Relaxed structures from a DFT study of CoCp2 adsorbed on Co/Si-terminated CoSi(100)

They can include metastable forms and reference structures, such as a clean host or a free molecule. Learned potentials proposed many of the starting structures, and made any amorphous part.

A slab (C10Co65H10Si64), relaxed in rev-vdW-DF2 with the first 64 atoms held:
149
Lattice="12.4992 0 0 0 12.4992 0 0 0 27.5" pbc="T T F"
Co 0 2.219 6
Co 6.25 2.219 6
Co 3.125 5.344 6
Co 9.374 5.344 6
Co 0 8.469 6
Co 6.25 8.469 6
Co 3.125 11.594 6
Co 9.374 11.594 6
Si 0.983 0 6.055
Si 7.232 0 6.055
Si 4.107 3.125 6.055
Si 10.357 3.125 6.055
Si 0.983 6.25 6.055
Si 7.232 6.25 6.055
Si 4.107 9.374 6.055
Si 10.357 9.374 6.055
Si 4.687 0.58 6.874
Si 10.937 0.58 6.874
Co 2.468 1.562 6.929
Co 8.718 1.562 6.929
Si 1.562 3.704 6.874
Si 7.812 3.704 6.874
Co 5.593 4.687 6.929
Co 11.842 4.687 6.929
Si 4.687 6.829 6.874
Si 10.937 6.829 6.874
Co 2.468 7.812 6.929
Co 8.718 7.812 6.929
Si 1.562 9.954 6.874
Si 7.812 9.954 6.874
Co 5.593 10.937 6.929
Co 11.842 10.937 6.929
Co 4.687 2.468 8.21
Co 10.937 2.468 8.21
Co 1.562 5.593 8.21
Co 7.812 5.593 8.21
Co 4.687 8.718 8.21
Co 10.937 8.718 8.21
Co 1.562 11.842 8.21
Co 7.812 11.842 8.21
Si 0.58 1.562 8.264
Si 6.829 1.562 8.264
Si 3.704 4.687 8.264
Si 9.954 4.687 8.264
Si 0.58 7.812 8.264
Si 6.829 7.812 8.264
Si 3.704 10.937 8.264
Si 9.954 10.937 8.264
Co 5.344 0 9.138
Co 11.594 0 9.138
Si 3.125 0.983 9.084
Si 9.374 0.983 9.084
Co 2.219 3.125 9.138
Co 8.469 3.125 9.138
Si 0 4.107 9.084
Si 6.25 4.107 9.084
Co 5.344 6.25 9.138
Co 11.594 6.25 9.138
Si 3.125 7.232 9.084
Si 9.374 7.232 9.084
Co 2.219 9.374 9.138
Co 8.469 9.374 9.138
Si 0 10.357 9.084
Si 6.25 10.357 9.084
Co 0.013 2.218 10.426
Co 6.261 2.215 10.424
Co 9.389 5.342 10.426
Co 3.138 5.35 10.428
Co 0.017 8.467 10.43
Co 6.266 8.463 10.423
Co 3.137 11.587 10.426
Co 9.383 11.591 10.425
Si 0.985 0.002 10.484
Si 4.108 3.121 10.491
Si 10.358 3.126 10.493
Si 7.238 6.248 10.493
Si 0.985 6.253 10.498
Si 4.112 9.376 10.487
Si 10.356 9.371 10.49
Si 7.231 12.498 10.494
Si 4.691 0.568 11.301
Si 10.938 0.576 11.299
Co 2.482 1.537 11.313
Co 8.733 1.537 11.313
Si 1.568 3.696 11.306
Si 7.819 3.693 11.303
Co 5.612 4.655 11.309
Co 11.862 4.663 11.314
Si 4.708 6.819 11.293
Si 10.945 6.821 11.305
Co 2.475 7.814 11.34
Co 8.741 7.788 11.316
Si 1.581 9.944 11.325
Si 7.815 9.944 11.305
Co 5.611 10.909 11.309
Co 11.85 10.919 11.292
Co 4.734 2.483 12.61
Co 10.986 2.491 12.61
Co 1.611 5.613 12.618
Co 7.862 5.612 12.611
Co 4.736 8.732 12.6
Co 10.989 8.747 12.615
Co 1.596 11.852 12.597
Co 7.855 11.864 12.613
Si 0.611 1.544 12.845
Si 6.857 1.54 12.848
Si 3.742 4.654 12.837
Si 9.988 4.673 12.846
Si 0.609 7.795 12.84
Si 6.863 7.796 12.845
Si 3.719 10.904 12.821
Si 9.977 10.929 12.835
Co 2.212 3.071 13.414
Co 8.465 3.073 13.407
Co 5.352 6.19 13.398
Co 11.588 6.204 13.411
Si 3.251 7.145 13.433
Co 8.462 9.326 13.411
Si 0.057 10.343 13.421
Co 5.325 12.444 13.405
Co 11.583 12.458 13.409
Si 3.217 0.938 13.472
Si 9.472 0.949 13.478
Si 0.097 4.074 13.482
Si 6.352 4.065 13.475
Si 9.476 7.2 13.48
Si 6.342 10.326 13.481
Co 2.227 9.277 13.59
H 3.946 9.322 15.562
C 2.932 9.707 15.643
C 1.708 8.902 15.704
H 1.664 7.817 15.757
C 2.613 11.021 16.161
H 3.31 11.854 16.216
C 0.694 9.745 16.318
H 12.169 9.438 16.521
C 1.227 11.06 16.495
H 0.677 11.932 16.844
Co 2.204 9.729 17.658
H 4.36 8.039 18.338
H 1.837 7.166 18.785
C 3.548 8.624 18.765
C 2.214 8.164 18.995
C 3.617 10.003 19.14
H 4.49 10.643 19.057
C 1.454 9.263 19.504
C 2.323 10.399 19.6
H 0.397 9.247 19.755
H 2.039 11.394 19.931

A slab (C10Co65H10Si64, net moment 0.2 μB), relaxed in rev-vdW-DF2 with the first 64 atoms held:
149
Lattice="12.4992 0 0 0 12.4992 0 0 0 27.5" pbc="T T F"
Co 0 2.219 6
Co 6.25 2.219 6
Co 3.125 5.344 6
Co 9.374 5.344 6
Co 0 8.469 6
Co 6.25 8.469 6
Co 3.125 11.594 6
Co 9.374 11.594 6
Si 0.983 0 6.055
Si 7.232 0 6.055
Si 4.107 3.125 6.055
Si 10.357 3.125 6.055
Si 0.983 6.25 6.055
Si 7.232 6.25 6.055
Si 4.107 9.374 6.055
Si 10.357 9.374 6.055
Si 4.687 0.58 6.874
Si 10.937 0.58 6.874
Co 2.468 1.562 6.929
Co 8.718 1.562 6.929
Si 1.562 3.704 6.874
Si 7.812 3.704 6.874
Co 5.593 4.687 6.929
Co 11.842 4.687 6.929
Si 4.687 6.829 6.874
Si 10.937 6.829 6.874
Co 2.468 7.812 6.929
Co 8.718 7.812 6.929
Si 1.562 9.954 6.874
Si 7.812 9.954 6.874
Co 5.593 10.937 6.929
Co 11.842 10.937 6.929
Co 4.687 2.468 8.21
Co 10.937 2.468 8.21
Co 1.562 5.593 8.21
Co 7.812 5.593 8.21
Co 4.687 8.718 8.21
Co 10.937 8.718 8.21
Co 1.562 11.842 8.21
Co 7.812 11.842 8.21
Si 0.58 1.562 8.264
Si 6.829 1.562 8.264
Si 3.704 4.687 8.264
Si 9.954 4.687 8.264
Si 0.58 7.812 8.264
Si 6.829 7.812 8.264
Si 3.704 10.937 8.264
Si 9.954 10.937 8.264
Co 5.344 0 9.138
Co 11.594 0 9.138
Si 3.125 0.983 9.084
Si 9.374 0.983 9.084
Co 2.219 3.125 9.138
Co 8.469 3.125 9.138
Si 0 4.107 9.084
Si 6.25 4.107 9.084
Co 5.344 6.25 9.138
Co 11.594 6.25 9.138
Si 3.125 7.232 9.084
Si 9.374 7.232 9.084
Co 2.219 9.374 9.138
Co 8.469 9.374 9.138
Si 0 10.357 9.084
Si 6.25 10.357 9.084
Co 0.015 2.217 10.426
Co 6.263 2.226 10.428
Co 3.142 5.343 10.43
Co 9.39 5.339 10.423
Co 0.009 8.466 10.425
Co 6.262 8.463 10.426
Co 3.137 11.593 10.426
Co 9.385 11.589 10.424
Si 0.983 0.001 10.493
Si 4.109 3.128 10.498
Si 10.363 3.123 10.493
Si 0.982 6.246 10.49
Si 7.237 6.251 10.487
Si 4.109 9.376 10.485
Si 10.356 9.373 10.494
Si 7.232 12.496 10.492
Si 4.693 0.572 11.307
Si 10.944 0.569 11.303
Co 2.488 1.538 11.314
Co 8.737 1.53 11.309
Si 1.57 3.696 11.305
Si 7.834 3.694 11.292
Co 5.599 4.69 11.341
Co 11.865 4.663 11.316
Si 4.706 6.819 11.325
Si 10.94 6.819 11.305
Co 2.475 7.795 11.291
Co 8.736 7.784 11.31
Si 7.816 9.942 11.301
Si 1.563 9.951 11.299
Co 5.607 10.912 11.314
Co 11.858 10.911 11.313
Co 4.737 2.489 12.618
Co 10.987 2.487 12.611
Co 1.614 5.622 12.615
Co 7.862 5.607 12.6
Co 4.721 8.726 12.597
Co 10.979 8.739 12.613
Co 1.611 11.866 12.61
Co 7.859 11.857 12.61
Si 0.613 1.548 12.846
Si 6.867 1.529 12.837
Si 3.732 4.67 12.84
Si 9.988 4.672 12.845
Si 0.603 7.804 12.835
Si 6.843 7.779 12.823
Si 3.736 10.919 12.845
Si 9.982 10.914 12.848
Co 2.213 3.079 13.412
Co 8.478 3.065 13.397
Si 6.379 4.021 13.43
Co 11.587 6.202 13.411
Si 3.18 7.219 13.421
Co 2.208 9.334 13.408
Co 8.449 9.319 13.406
Co 5.337 12.446 13.414
Co 11.589 12.448 13.407
Si 3.222 0.95 13.482
Si 9.477 0.94 13.475
Si 0.101 4.075 13.481
Si 9.467 7.201 13.482
Si 0.097 10.324 13.478
Si 6.342 10.313 13.472
Co 5.349 6.152 13.589
H 7.054 6.311 15.565
C 6.015 6.622 15.641
C 4.855 5.727 15.705
H 4.891 4.641 15.758
C 5.596 7.906 16.163
H 6.228 8.791 16.22
C 3.777 6.491 16.311
H 2.776 6.109 16.504
C 4.209 7.843 16.489
H 3.593 8.67 16.835
Co 5.279 6.588 17.657
H 7.857 5.762 18.444
H 5.83 3.97 18.569
C 6.855 5.957 18.818
C 5.783 5.01 18.884
C 6.366 7.215 19.292
H 6.932 8.141 19.344
C 4.63 5.686 19.385
H 3.645 5.249 19.527
C 4.99 7.049 19.642
H 4.325 7.827 20.009

A slab (C10Co65H10Si64), relaxed in rev-vdW-DF2 with the first 64 atoms held:
149
Lattice="12.4992 0 0 0 12.4992 0 0 0 27.5" pbc="T T F"
Co 0 2.219 6
Co 6.25 2.219 6
Co 3.125 5.344 6
Co 9.374 5.344 6
Co 0 8.469 6
Co 6.25 8.469 6
Co 3.125 11.594 6
Co 9.374 11.594 6
Si 0.983 0 6.055
Si 7.232 0 6.055
Si 4.107 3.125 6.055
Si 10.357 3.125 6.055
Si 0.983 6.25 6.055
Si 7.232 6.25 6.055
Si 4.107 9.374 6.055
Si 10.357 9.374 6.055
Si 4.687 0.58 6.874
Si 10.937 0.58 6.874
Co 2.468 1.562 6.929
Co 8.718 1.562 6.929
Si 1.562 3.704 6.874
Si 7.812 3.704 6.874
Co 5.593 4.687 6.929
Co 11.842 4.687 6.929
Si 4.687 6.829 6.874
Si 10.937 6.829 6.874
Co 2.468 7.812 6.929
Co 8.718 7.812 6.929
Si 1.562 9.954 6.874
Si 7.812 9.954 6.874
Co 5.593 10.937 6.929
Co 11.842 10.937 6.929
Co 4.687 2.468 8.21
Co 10.937 2.468 8.21
Co 1.562 5.593 8.21
Co 7.812 5.593 8.21
Co 4.687 8.718 8.21
Co 10.937 8.718 8.21
Co 1.562 11.842 8.21
Co 7.812 11.842 8.21
Si 0.58 1.562 8.264
Si 6.829 1.562 8.264
Si 3.704 4.687 8.264
Si 9.954 4.687 8.264
Si 0.58 7.812 8.264
Si 6.829 7.812 8.264
Si 3.704 10.937 8.264
Si 9.954 10.937 8.264
Co 5.344 0 9.138
Co 11.594 0 9.138
Si 3.125 0.983 9.084
Si 9.374 0.983 9.084
Co 2.219 3.125 9.138
Co 8.469 3.125 9.138
Si 0 4.107 9.084
Si 6.25 4.107 9.084
Co 5.344 6.25 9.138
Co 11.594 6.25 9.138
Si 3.125 7.232 9.084
Si 9.374 7.232 9.084
Co 2.219 9.374 9.138
Co 8.469 9.374 9.138
Si 0 10.357 9.084
Si 6.25 10.357 9.084
Co 0.013 2.218 10.426
Co 6.261 2.215 10.423
Co 9.388 5.342 10.427
Co 3.136 5.353 10.43
Co 0.013 8.464 10.427
Co 6.267 8.463 10.422
Co 3.137 11.589 10.427
Co 9.384 11.59 10.425
Si 0.984 0.004 10.486
Si 4.107 3.121 10.492
Si 10.358 3.126 10.494
Si 0.984 6.25 10.498
Si 7.238 6.248 10.493
Si 4.112 9.376 10.485
Si 10.355 9.371 10.49
Si 7.232 12.498 10.493
Si 4.693 0.57 11.302
Si 10.938 0.576 11.3
Co 2.485 1.538 11.315
Co 8.733 1.537 11.312
Si 1.568 3.695 11.308
Si 7.819 3.693 11.303
Co 5.612 4.655 11.308
Co 11.862 4.663 11.315
Si 4.71 6.817 11.293
Si 10.943 6.819 11.305
Co 2.474 7.81 11.346
Co 8.739 7.788 11.317
Si 1.575 9.945 11.317
Si 7.815 9.944 11.306
Co 5.613 10.91 11.306
Co 11.85 10.917 11.296
Co 4.735 2.484 12.612
Co 10.986 2.492 12.611
Co 1.611 5.611 12.621
Co 7.86 5.612 12.611
Co 4.738 8.728 12.59
Co 10.987 8.743 12.616
Co 1.595 11.852 12.595
Co 7.855 11.864 12.612
Si 0.612 1.543 12.845
Si 6.858 1.541 12.846
Si 3.743 4.652 12.839
Si 9.988 4.673 12.846
Si 0.604 7.792 12.827
Si 6.862 7.797 12.849
Si 3.731 10.918 12.817
Si 9.975 10.929 12.835
Co 2.212 3.071 13.416
Co 8.465 3.074 13.406
Co 5.352 6.188 13.399
Co 11.587 6.206 13.415
Si 3.252 7.142 13.442
Co 8.46 9.327 13.414
Si 0.047 10.341 13.436
Co 5.328 12.447 13.409
Co 11.58 12.46 13.409
Si 3.219 0.938 13.482
Si 9.471 0.951 13.477
Si 0.096 4.072 13.483
Si 6.352 4.064 13.475
Si 9.472 7.2 13.482
Co 2.247 9.295 13.524
Si 6.338 10.328 13.483
H 1.987 8.996 15.19
C 2.747 9.838 15.449
H 4.565 8.586 15.901
H 1.343 11.536 15.926
C 3.994 9.49 16.102
C 2.295 11.043 16.116
C 4.391 10.562 16.956
C 3.335 11.528 16.964
H 0.776 7.659 17.243
H 5.322 10.623 17.514
H 3.317 12.457 17.529
Co 2.662 9.727 17.626
C 1.299 8.228 18.009
H 3.194 7.06 18.304
H 12.46 10.003 18.324
C 2.579 7.918 18.566
C 0.874 9.47 18.576
C 2.918 8.94 19.517
C 1.865 9.898 19.523
H 3.834 8.988 20.099
H 1.831 10.811 20.111

A slab (C10Co65H10Si64), relaxed in rev-vdW-DF2 with the first 64 atoms held:
149
Lattice="12.4992 0 0 0 12.4992 0 0 0 27.5" pbc="T T F"
Co 0 2.219 6
Co 6.25 2.219 6
Co 3.125 5.344 6
Co 9.374 5.344 6
Co 0 8.469 6
Co 6.25 8.469 6
Co 3.125 11.594 6
Co 9.374 11.594 6
Si 0.983 0 6.055
Si 7.232 0 6.055
Si 4.107 3.125 6.055
Si 10.357 3.125 6.055
Si 0.983 6.25 6.055
Si 7.232 6.25 6.055
Si 4.107 9.374 6.055
Si 10.357 9.374 6.055
Si 4.687 0.58 6.874
Si 10.937 0.58 6.874
Co 2.468 1.562 6.929
Co 8.718 1.562 6.929
Si 1.562 3.704 6.874
Si 7.812 3.704 6.874
Co 5.593 4.687 6.929
Co 11.842 4.687 6.929
Si 4.687 6.829 6.874
Si 10.937 6.829 6.874
Co 2.468 7.812 6.929
Co 8.718 7.812 6.929
Si 1.562 9.954 6.874
Si 7.812 9.954 6.874
Co 5.593 10.937 6.929
Co 11.842 10.937 6.929
Co 4.687 2.468 8.21
Co 10.937 2.468 8.21
Co 1.562 5.593 8.21
Co 7.812 5.593 8.21
Co 4.687 8.718 8.21
Co 10.937 8.718 8.21
Co 1.562 11.842 8.21
Co 7.812 11.842 8.21
Si 0.58 1.562 8.264
Si 6.829 1.562 8.264
Si 3.704 4.687 8.264
Si 9.954 4.687 8.264
Si 0.58 7.812 8.264
Si 6.829 7.812 8.264
Si 3.704 10.937 8.264
Si 9.954 10.937 8.264
Co 5.344 0 9.138
Co 11.594 0 9.138
Si 3.125 0.983 9.084
Si 9.374 0.983 9.084
Co 2.219 3.125 9.138
Co 8.469 3.125 9.138
Si 0 4.107 9.084
Si 6.25 4.107 9.084
Co 5.344 6.25 9.138
Co 11.594 6.25 9.138
Si 3.125 7.232 9.084
Si 9.374 7.232 9.084
Co 2.219 9.374 9.138
Co 8.469 9.374 9.138
Si 0 10.357 9.084
Si 6.25 10.357 9.084
Co 0.013 2.215 10.428
Co 6.267 2.214 10.422
Co 3.137 5.339 10.427
Co 9.384 5.34 10.425
Co 0.013 8.468 10.426
Co 6.261 8.465 10.423
Co 3.136 11.602 10.429
Co 9.388 11.591 10.427
Si 0.984 0.001 10.498
Si 4.112 3.126 10.484
Si 10.356 3.121 10.49
Si 7.233 6.248 10.492
Si 0.984 6.253 10.486
Si 4.107 9.371 10.492
Si 10.358 9.375 10.494
Si 7.238 12.498 10.493
Si 4.709 0.567 11.294
Si 10.943 0.569 11.305
Co 8.739 1.538 11.316
Co 2.475 1.56 11.346
Si 1.575 3.695 11.319
Si 7.816 3.694 11.306
Co 5.613 4.661 11.305
Co 11.851 4.667 11.298
Si 4.693 6.82 11.302
Si 10.939 6.825 11.3
Co 2.485 7.788 11.314
Co 8.733 7.787 11.312
Si 1.568 9.945 11.308
Si 7.819 9.943 11.303
Co 5.612 10.905 11.308
Co 11.862 10.913 11.315
Co 4.738 2.479 12.59
Co 10.986 2.493 12.615
Co 1.595 5.603 12.595
Co 7.856 5.614 12.611
Co 4.735 8.734 12.612
Co 10.986 8.742 12.611
Co 1.611 11.861 12.621
Co 7.861 11.862 12.611
Si 0.604 1.543 12.828
Si 6.863 1.547 12.848
Si 3.73 4.667 12.813
Si 9.976 4.679 12.836
Si 0.612 7.793 12.845
Si 6.858 7.791 12.845
Si 3.743 10.903 12.839
Si 9.987 10.923 12.845
Si 3.252 0.894 13.445
Co 8.46 3.078 13.413
Si 0.05 4.09 13.439
Co 5.328 6.197 13.408
Co 11.581 6.21 13.409
Co 2.213 9.32 13.416
Co 8.464 9.324 13.406
Co 5.352 12.438 13.399
Co 11.587 12.455 13.415
Si 9.471 0.95 13.481
Co 2.243 3.047 13.526
Si 6.34 4.079 13.479
Si 3.219 7.188 13.48
Si 9.471 7.2 13.477
Si 0.097 10.322 13.483
Si 6.352 10.314 13.475
H 2.013 2.754 15.237
C 2.757 3.601 15.468
H 4.617 2.396 15.876
H 1.348 5.292 15.947
C 4.042 3.3 16.068
C 2.317 4.823 16.107
C 4.467 4.419 16.844
C 3.394 5.366 16.869
H 5.428 4.522 17.343
H 3.391 6.321 17.39
H 1.076 1.353 17.511
Co 2.799 3.589 17.656
C 1.569 2.027 18.208
H 0.1 3.711 18.415
H 3.561 1.042 18.541
C 2.885 1.868 18.748
C 1.06 3.275 18.681
C 3.163 2.99 19.599
C 2.038 3.861 19.555
H 4.086 3.161 20.147
H 1.944 4.817 20.063
